Relaxed structures: Mo(110) on NbN(110) (rock salt structure)

The metal film is strained to fit the substrate, and the learned potential PET-MAD placed it. DFT then relaxed the substrate's upper half and the film's two nearest planes, with the rest of the film rigid.

The interface (24 Mo, 18 N and 18 Nb atoms), relaxed in r2SCAN+rVV10:
60
Lattice="3.1134 4.4031 0 -6.2269 4.4031 0 0 0 27.7001" pbc="T T F"
N 0 2.194 5.5
N -3.114 6.598 5.5
N 0 6.598 5.5
Nb 0 0.022 5.72
Nb -3.114 4.425 5.72
Nb 0 4.425 5.72
Nb -1.557 1.99 6.86
Nb -4.67 6.393 6.86
Nb -1.557 6.393 6.86
N -4.67 4.137 7.06
N -1.557 4.137 7.06
N 1.557 4.137 7.06
Nb 0 0 8.599
N -3.113 2.201 8.599
N 0 2.201 8.599
Nb -3.114 4.403 8.599
Nb 0 4.403 8.599
N -3.113 6.605 8.599
Nb -1.613 2.349 10.134
Nb 1.562 2.337 10.138
N -4.739 4.538 10.139
N -1.481 4.536 10.138
N 1.546 4.553 10.096
Nb -1.501 6.744 10.147
N -0.002 2.125 11.63
Nb -3.096 4.3 11.608
N -3.086 6.535 11.658
N -0.033 6.494 11.702
Nb 0.129 4.332 11.813
Nb 2.967 4.353 11.789
Nb -1.556 2.248 13.105
N -4.638 4.411 13.142
Nb -4.67 6.594 13.114
N -1.597 4.392 13.156
Nb -1.571 6.671 13.201
N 1.557 4.415 13.514
Mo -1.798 4.138 15.257
Mo -4.439 4.709 15.267
Mo -0.766 1.078 15.401
Mo 0.768 3.362 15.4
Mo -0.222 6.282 15.576
Mo -2.902 6.965 15.587
Mo -1.279 2.613 17.648
Mo 1.266 1.844 17.651
Mo -3.866 3.337 17.652
Mo 2.853 4.074 17.663
Mo 0.248 4.784 17.663
Mo -2.368 5.522 17.658
Mo -0.784 1.132 19.89
Mo 0.773 3.334 19.89
Mo -1.822 4.068 19.89
Mo -4.416 4.802 19.89
Mo -0.265 6.269 19.89
Mo -2.86 7.003 19.89
Mo 1.292 1.866 22.113
Mo -1.303 2.6 22.113
Mo -3.897 3.334 22.113
Mo 2.848 4.068 22.113
Mo 0.254 4.801 22.113
Mo -2.341 5.535 22.113

The substrate's slab alone (18 N and 18 Nb atoms), relaxed in r2SCAN+rVV10:
36
Lattice="3.1134 4.4031 0 -6.2269 4.4031 0 0 0 27.7001" pbc="T T F"
N 0 2.194 5.5
N -3.114 6.598 5.5
N 0 6.598 5.5
Nb 0 0.022 5.72
Nb -3.114 4.425 5.72
Nb 0 4.425 5.72
Nb -1.557 1.99 6.86
Nb -4.67 6.393 6.86
Nb -1.557 6.393 6.86
N -4.67 4.137 7.06
N -1.557 4.137 7.06
N 1.557 4.137 7.06
Nb 0 0 8.599
N -3.113 2.201 8.599
N 0 2.201 8.599
Nb -3.114 4.403 8.599
Nb 0 4.403 8.599
N -3.113 6.605 8.599
Nb -4.665 6.309 10.02
Nb -1.6 1.952 10.068
N 1.577 4.142 10.121
Nb -1.556 6.391 10.067
N -4.672 4.157 10.178
N -1.552 4.182 10.178
N 0.017 2.057 11.634
N -3.137 6.416 11.654
N 0.025 6.48 11.677
Nb 0.114 4.234 11.831
Nb -3.177 8.621 11.817
Nb -3.023 4.282 11.938
Nb -1.518 6.629 13.018
Nb -1.521 1.653 13.09
N -1.499 4.225 13.1
Nb -4.694 6.429 13.063
N -4.652 4.254 13.29
N 1.562 4.058 13.471

The substrate's slab alone (18 N and 18 Nb atoms), relaxed in r2SCAN+rVV10:
36
Lattice="3.1134 4.4031 0 -6.2269 4.4031 0 0 0 27.7001" pbc="T T F"
N 0 2.194 5.5
N -3.114 6.598 5.5
N 0 6.598 5.5
Nb 0 0.022 5.72
Nb -3.114 4.425 5.72
Nb 0 4.425 5.72
Nb -1.557 1.99 6.86
Nb -4.67 6.393 6.86
Nb -1.557 6.393 6.86
N -4.67 4.137 7.06
N -1.557 4.137 7.06
N 1.557 4.137 7.06
Nb 0 0 8.599
N -3.113 2.201 8.599
N 0 2.201 8.599
Nb -3.114 4.403 8.599
Nb 0 4.403 8.599
N -3.113 6.605 8.599
Nb -1.556 1.928 10.031
Nb -4.669 6.331 10.031
Nb -1.556 6.331 10.031
N -4.672 4.141 10.174
N -1.559 4.141 10.174
N 1.554 4.14 10.174
N -0.002 1.962 11.641
N -3.115 6.365 11.641
N -0.002 6.365 11.641
Nb -3.117 4.182 11.89
Nb -0.003 4.182 11.89
Nb -3.117 8.585 11.89
Nb -1.559 2.091 13.027
Nb -4.672 6.494 13.027
Nb -1.559 6.494 13.027
N -4.674 4.307 13.277
N -1.56 4.307 13.277
N 1.553 4.307 13.277

The strained film alone (24 Mo atoms), relaxed in r2SCAN+rVV10:
24
Lattice="3.1134 4.4031 0 -6.2269 4.4031 0 0 0 27.7001" pbc="T T F"
Mo -1.095 1.47 15.526
Mo 0.461 3.671 15.526
Mo -2.133 4.405 15.526
Mo -4.728 5.139 15.526
Mo -0.576 6.607 15.526
Mo -3.171 7.34 15.526
Mo 0.977 2.213 17.682
Mo -1.618 2.946 17.682
Mo -4.212 3.68 17.682
Mo 2.534 4.414 17.682
Mo -0.061 5.148 17.682
Mo -2.655 5.882 17.682
Mo -1.097 1.48 19.925
Mo 0.46 3.682 19.925
Mo -2.135 4.415 19.925
Mo -4.729 5.149 19.925
Mo -0.578 6.617 19.925
Mo -3.173 7.351 19.925
Mo 0.979 2.214 22.148
Mo -1.616 2.948 22.148
Mo -4.21 3.682 22.148
Mo 2.535 4.415 22.148
Mo -0.059 5.149 22.148
Mo -2.654 5.883 22.148
